Relaxed point defects in AgHg2Zr3 (Cmmm)

Each is one defect in a periodic cell, named by the atoms that it adds and removes. Nearby atoms may have rearranged, and its site needn't be the most stable one. Unless it was free, the lattice is the bulk crystal's, which may come from another functional.

One Hg vacancy (Ag9Hg17Zr27, net moment 0.9 μB), relaxed in r2SCAN:
53
Lattice="-6.5882 -6.6056 0 13.1765 0 0 0 0 12.891" pbc="T T T"
Ag -2.233 -6.568 0
Ag 2.233 -6.568 0
Hg 0 -4.45 0
Hg -4.42 -4.433 0
Hg 4.42 -4.433 0
Hg 2.185 -2.152 0
Hg 10.991 -2.152 0
Ag 0 -0.017 0
Zr 6.588 -4.42 2.114
Zr 4.413 -2.187 2.102
Zr 8.764 -2.187 2.102
Zr 2.203 -0.008 2.148
Zr 6.588 -0.011 2.088
Zr 10.974 -0.008 2.148
Zr -2.201 -4.418 2.151
Zr 2.201 -4.418 2.151
Zr 0 -2.191 2.156
Ag 6.588 -6.604 4.293
Hg -4.402 -4.457 4.288
Hg 0 -4.486 4.287
Hg 4.402 -4.457 4.288
Hg 2.215 -2.147 4.292
Hg 6.588 -2.138 4.264
Hg 10.962 -2.147 4.292
Ag 4.401 -0.01 4.283
Ag 8.776 -0.01 4.283
Zr -2.199 -4.425 6.445
Zr 2.199 -4.425 6.445
Zr 6.588 -4.417 6.445
Zr 0 -2.196 6.445
Zr 4.399 -2.188 6.445
Zr 8.777 -2.188 6.445
Zr 2.198 -0.002 6.445
Zr 6.588 -0.006 6.445
Zr 10.979 -0.002 6.445
Ag 6.588 -6.604 8.598
Hg -4.402 -4.457 8.603
Hg 0 -4.486 8.604
Hg 4.402 -4.457 8.603
Hg 2.215 -2.147 8.599
Hg 6.588 -2.138 8.627
Hg 10.962 -2.147 8.599
Ag 4.401 -0.01 8.607
Ag 8.776 -0.01 8.607
Zr -2.201 -4.418 10.74
Zr 2.201 -4.418 10.74
Zr 0 -2.191 10.735
Zr 2.203 -0.008 10.743
Zr 10.974 -0.008 10.743
Zr 6.588 -4.42 10.777
Zr 4.413 -2.187 10.789
Zr 8.764 -2.187 10.789
Zr 6.588 -0.011 10.803
